Relaxed structures: Al0.8125Ga0.1875N/In0.125Al0.75Ga0.125N on Al0.5625Ga0.4375N(0001)

Each layer is strained to the substrate's lattice, and an alloy is one quasirandom cell.

Bulk Al0.8125Ga0.1875N, strained in its (0001) plane (Al0.8125Ga0.1875N), relaxed in r2SCAN+rVV10:
{"group": "Cm", "cell": {"a": 10.867, "b": 6.274, "c": 9.996, "beta": 90.0}, "sites": [["Al", "2a", 0.1667, 0, 0.3782], ["Al", "2a", 0.1669, 0.5, 0.377], ["Al", "2a", 0.3336, 0.5, 0.128], ["Al", "2a", 0.3337, 0.5, 0.6257], ["Al", "2a", 0.334, 0, 0.6261], ["Al", "4b", 0.0828, 0.2502, 0.6244], ["Al", "4b", 0.0832, 0.25, 0.1293], ["Al", "4b", 0.4166, 0.2504, 0.3778], ["Al", "4b", 0.4168, 0.251, 0.8756], ["Ga", "2a", 0.1659, 0, 0.8751], ["Ga", "2a", 0.1666, 0.5, 0.8765], ["Ga", "2a", 0.3336, 0, 0.1275], ["N", "2a", 0.1634, 0, 0.1885], ["N", "2a", 0.1663, 0, 0.6791], ["N", "2a", 0.1666, 0.5, 0.6802], ["N", "2a", 0.167, 0.5, 0.1863], ["N", "2a", 0.3333, 0.5, 0.436], ["N", "2a", 0.3337, 0, 0.4357], ["N", "2a", 0.3369, 0, 0.9316], ["N", "2a", 0.337, 0.5, 0.9373], ["N", "4b", 0.0796, 0.2499, 0.9397], ["N", "4b", 0.0832, 0.2505, 0.435], ["N", "4b", 0.4169, 0.2505, 0.685], ["N", "4b", 0.4182, 0.2556, 0.1888]]}

Bulk In0.125Al0.75Ga0.125N, strained in its (0001) plane (12 Al, 2 Ga, 2 In and 16 N atoms), relaxed in r2SCAN+rVV10:
32
Lattice="6.274 0 0 -3.137 5.4334 0 0 0 10.2519" pbc="T T T"
N 4.6 0.825 0.524
N 1.669 0.826 0.586
N 3.136 3.65 0.608
N -0.002 3.763 0.569
Al -1.575 4.535 1.224
Al 1.572 4.543 1.209
In -0.012 1.803 1.281
Ga 3.143 1.807 1.282
N -1.688 4.607 3.124
N 1.692 4.613 3.112
N 3.14 1.81 3.286
N 0 1.676 3.384
Al 3.136 3.648 3.818
Al 1.575 0.884 3.892
Al 4.702 0.884 3.893
In 0.006 3.673 3.909
N 3.135 3.63 5.749
N 1.576 0.884 5.81
N 4.699 0.88 5.805
N 0.003 3.62 6.018
Al -0.002 1.781 6.438
Al 3.14 1.816 6.379
Al -1.591 4.521 6.448
Al 1.592 4.524 6.457
N -0.035 1.819 8.342
N 3.173 1.847 8.274
N -1.591 4.486 8.323
N 1.589 4.524 8.341
Ga 1.591 0.903 8.918
Al 4.685 0.899 8.911
Al -0.001 3.639 8.913
Al 3.136 3.617 8.953

A superlattice of the two layers (36 Al, 8 Ga, 4 In and 48 N atoms), relaxed in r2SCAN:
96
Lattice="6.274 0 0 -3.137 5.4334 0 0 0 30.3712" pbc="T T T"
N 1.544 0.858 0.629
N 4.73 0.899 0.609
N 3.175 3.642 0.566
N -0.034 3.594 0.856
Ga 3.137 1.807 1.238
Al 0.001 1.769 1.27
Al -1.589 4.523 1.3
Ga 1.596 4.523 1.305
N -0.004 1.779 3.169
N 3.134 1.804 3.201
N -1.592 4.521 3.186
N 1.579 4.52 3.245
Al -0.011 3.602 3.739
Al 1.562 0.894 3.767
Al 4.704 0.9 3.779
Al 3.138 3.608 3.793
N 1.568 0.9 5.649
N -0.007 3.61 5.64
N 4.699 0.902 5.66
N 3.136 3.608 5.67
Al -0.001 1.803 6.226
Al 3.132 1.8 6.247
Al -1.569 4.522 6.226
Al 1.562 4.52 6.223
N 0.001 1.769 8.106
N 3.132 1.804 8.139
N -1.6 4.548 8.106
N 1.595 4.543 8.11
Al 1.562 0.901 8.718
Al 4.708 0.904 8.705
Ga -0.005 3.616 8.723
Al 3.138 3.622 8.694
N 1.53 0.888 10.615
N 4.745 0.929 10.593
N 3.173 3.647 10.575
N -0.035 3.603 10.67
Al 0.001 1.81 11.243
Ga 3.138 1.82 11.21
Al -1.576 4.531 11.223
Ga 1.578 4.53 11.227
N -1.577 4.529 13.114
N 0 1.82 13.152
N 3.138 1.829 13.155
N 1.577 4.53 13.172
Al 1.583 0.902 13.699
Al 4.691 0.909 13.711
Al -0.006 3.649 13.725
Al 3.143 3.63 13.739
N 1.668 0.827 15.562
N 4.609 0.832 15.57
N 3.141 3.661 15.644
N -0.002 3.77 15.621
Al -1.575 4.551 16.246
Al 1.577 4.551 16.238
In 0.004 1.804 16.3
Ga 3.137 1.81 16.29
N -1.691 4.622 18.141
N 1.694 4.62 18.133
N 3.138 1.816 18.296
N 0.002 1.685 18.401
Al 3.137 3.654 18.823
Al 1.575 0.895 18.904
Al 4.702 0.893 18.897
In 0.003 3.683 18.908
N 3.137 3.636 20.749
N 1.578 0.891 20.815
N 4.699 0.888 20.805
N 0.004 3.627 21.016
Al -0.002 1.789 21.428
Al 3.142 1.823 21.371
Al -1.59 4.527 21.439
Al 1.593 4.53 21.445
N -0.034 1.824 23.329
N 3.175 1.852 23.261
N -1.59 4.49 23.31
N 1.591 4.53 23.325
Ga 1.593 0.907 23.891
Al 4.686 0.903 23.886
Al 0.001 3.646 23.885
Al 3.136 3.622 23.929
N 4.601 0.826 25.749
N 1.672 0.827 25.807
N 3.137 3.653 25.833
N 0 3.769 25.789
Al -1.572 4.537 26.436
Al 1.573 4.545 26.426
In -0.008 1.809 26.483
Ga 3.144 1.81 26.496
N -1.686 4.605 28.329
N 1.69 4.608 28.329
N 3.139 1.809 28.495
N 0.003 1.678 28.584
Al 3.141 3.646 29.014
Al 1.573 0.881 29.087
Al 4.705 0.887 29.083
In 0.002 3.67 29.117

A superlattice of the two layers (40 Al, 5 Ga, 3 In and 48 N atoms), relaxed in r2SCAN:
96
Lattice="6.274 0 0 -3.137 5.4334 0 0 0 30.3712" pbc="T T T"
N -0.001 1.782 0.648
N 3.137 1.805 0.623
N -1.586 4.522 0.665
N 1.585 4.522 0.667
Al 1.571 0.898 1.237
Al 4.702 0.898 1.239
Al -0.001 3.607 1.21
Al 3.136 3.606 1.252
N 1.574 0.9 3.129
N 4.699 0.9 3.134
N 0 3.612 3.12
N 3.136 3.606 3.141
Al 0.001 1.802 3.708
Al 3.135 1.801 3.733
Al -1.567 4.52 3.708
Al 1.567 4.519 3.712
N 0.002 1.766 5.602
N 3.135 1.803 5.637
N -1.6 4.543 5.601
N 1.6 4.54 5.609
Al 1.565 0.897 6.218
Al 4.709 0.9 6.209
Ga -0.003 3.614 6.226
Al 3.14 3.619 6.208
N 1.532 0.881 8.125
N 4.744 0.922 8.105
N 3.173 3.642 8.104
N -0.033 3.6 8.186
Ga 3.138 1.809 8.738
Al 0.003 1.803 8.753
Al -1.572 4.53 8.753
Ga 1.575 4.528 8.759
N 0 1.809 10.661
N 3.138 1.811 10.697
N -1.569 4.528 10.661
N 1.57 4.529 10.722
Al 1.569 0.906 11.255
Al 4.707 0.913 11.267
Al -0.006 3.618 11.269
Al 3.144 3.619 11.268
N 1.576 0.912 13.148
N 4.699 0.916 13.155
N -0.002 3.622 13.185
N 3.142 3.615 13.156
Al 0.002 1.792 13.741
Al -1.585 4.542 13.741
Al 1.587 4.541 13.732
Al 3.137 1.813 13.766
N 0.002 1.672 15.619
N -1.69 4.607 15.619
N 1.692 4.605 15.611
N 3.137 1.814 15.696
Al 1.558 0.905 16.288
Al 4.718 0.903 16.281
In 0.003 3.627 16.316
Al 3.137 3.641 16.275
N 1.563 0.911 18.22
N 4.713 0.909 18.21
N 3.136 3.637 18.195
N 0.003 3.63 18.434
Al 3.141 1.826 18.796
Al -0.003 1.801 18.875
Al -1.59 4.54 18.858
Al 1.592 4.543 18.864
N 3.173 1.853 20.699
N -1.589 4.5 20.743
N -0.035 1.831 20.778
N 1.587 4.539 20.759
Ga 1.592 0.912 21.345
Al 4.684 0.908 21.338
Al 0 3.654 21.335
Al 3.136 3.628 21.366
N 4.601 0.83 23.208
N 1.668 0.831 23.271
N 3.136 3.657 23.285
N -0.002 3.772 23.252
Al -1.576 4.54 23.906
Al 1.572 4.549 23.891
In -0.012 1.812 23.96
Ga 3.143 1.815 23.96
N -1.691 4.605 25.813
N 1.692 4.61 25.804
N 3.14 1.811 25.974
N -0.001 1.677 26.072
Al 3.136 3.645 26.511
Al 1.575 0.884 26.573
Al 4.7 0.884 26.578
In 0.003 3.673 26.599
N 1.578 0.877 28.495
N 4.695 0.876 28.497
N 3.135 3.622 28.458
N 0 3.614 28.717
Al 0 1.771 29.118
Al 3.136 1.803 29.082
Al -1.59 4.523 29.148
Al 1.588 4.522 29.15
